Relaxed structures: Fe3Pd5

One point defect at a time was put into Fe3Pd5: Pd-on-Fe antisite (next to 2 Fe and 10 Pd); Pd vacancy (site 1 of 3). The perfect cell has 32 atoms. Its lattice was held, and the atoms relaxed.

Fe3Pd5 (Cmmm), spin-polarized, relaxed in r2SCAN:
{"group": "Cmmm", "cell": {"a": 7.604, "b": 7.789, "c": 3.804}, "sites": [["Fe", "2a", 0, 0, 0], ["Fe", "4j", 0, 0.253, 0.5], ["Pd", "2b", 0, 0.5, 0], ["Pd", "4e", 0.25, 0.25, 0], ["Pd", "4h", 0.2368, 0, 0.5]]}

A neutral Pd-on-Fe antisite (next to 2 Fe and 10 Pd) in Fe3Pd5 (Cmmm), 32-atom cell, spin-polarized, relaxed in r2SCAN:
{"group": "Fmm2", "cell": {"a": 7.608, "b": 15.208, "c": 15.577}, "sites": [["Fe", "4a", 0, 0, 0.3778], ["Fe", "4a", 0, 0, 0.6235], ["Fe", "4a", 0, 0, 0.8815], ["Fe", "8b", 0.25, 0.25, 0.4961], ["Fe", "8c", 0, 0.2489, 0.6283], ["Fe", "8c", 0, 0.2494, 0.8734], ["Fe", "8d", 0.2453, 0, 0.2455], ["Pd", "4a", 0, 0, 0.1255], ["Pd", "8b", 0.25, 0.25, 0.2522], ["Pd", "8c", 0, 0.1154, 0.7506], ["Pd", "8c", 0, 0.1212, 0.2527], ["Pd", "8c", 0, 0.1328, 0.0004], ["Pd", "8c", 0, 0.1331, 0.4987], ["Pd", "8d", 0.2433, 0, 0.5], ["Pd", "16e", 0.2467, 0.1297, 0.6241], ["Pd", "16e", 0.248, 0.123, 0.8748]]}

A neutral Pd-on-Fe antisite (next to 2 Fe and 10 Pd) in Fe3Pd5 (Cmmm), 32-atom cell, spin-polarized, relaxed in PBEsol:
{"group": "Fmm2", "cell": {"a": 7.559, "b": 15.062, "c": 15.304}, "sites": [["Fe", "4a", 0, 0, 0.3751], ["Fe", "4a", 0, 0, 0.6254], ["Fe", "4a", 0, 0, 0.8789], ["Fe", "8b", 0.25, 0.25, 0.498], ["Fe", "8c", 0, 0.249, 0.6261], ["Fe", "8c", 0, 0.2497, 0.8748], ["Fe", "8d", 0.2476, 0, 0.2477], ["Pd", "4a", 0, 0, 0.1259], ["Pd", "8b", 0.25, 0.25, 0.2511], ["Pd", "8c", 0, 0.1174, 0.7506], ["Pd", "8c", 0, 0.1219, 0.2524], ["Pd", "8c", 0, 0.1321, 0.4986], ["Pd", "8c", 0, 0.1323, 0.0003], ["Pd", "8d", 0.2439, 0, 0.4994], ["Pd", "16e", 0.2463, 0.1281, 0.6243], ["Pd", "16e", 0.2481, 0.1242, 0.8749]]}

A neutral Pd vacancy (site 1 of 3) in Fe3Pd5 (Cmmm), 32-atom cell, spin-polarized, relaxed in r2SCAN:
{"group": "Fmmm", "cell": {"a": 7.608, "b": 15.208, "c": 15.577}, "sites": [["Fe", "8h", 0, 0.25, 0], ["Fe", "8i", 0, 0, 0.2494], ["Fe", "16j", 0.25, 0.25, 0.1257], ["Fe", "16n", 0.2466, 0, 0.1215], ["Pd", "4b", 0, 0, 0.5], ["Pd", "8c", 0, 0.25, 0.25], ["Pd", "16k", 0.25, 0.1182, 0.25], ["Pd", "16m", 0, 0.1228, 0.124], ["Pd", "16m", 0, 0.1248, 0.3752], ["Pd", "16o", 0.2473, 0.1282, 0]]}

A neutral Pd vacancy (site 1 of 3) in Fe3Pd5 (Cmmm), 32-atom cell, spin-polarized, relaxed in PBEsol:
{"group": "Fmmm", "cell": {"a": 7.559, "b": 15.062, "c": 15.304}, "sites": [["Fe", "8h", 0, 0.2497, 0], ["Fe", "8i", 0, 0, 0.2503], ["Fe", "16j", 0.25, 0.25, 0.1238], ["Fe", "16n", 0.2483, 0, 0.1237], ["Pd", "4b", 0, 0, 0.5], ["Pd", "8c", 0, 0.25, 0.25], ["Pd", "16k", 0.25, 0.1188, 0.25], ["Pd", "16m", 0, 0.122, 0.1237], ["Pd", "16m", 0, 0.1253, 0.3753], ["Pd", "16o", 0.2474, 0.1277, 0]]}
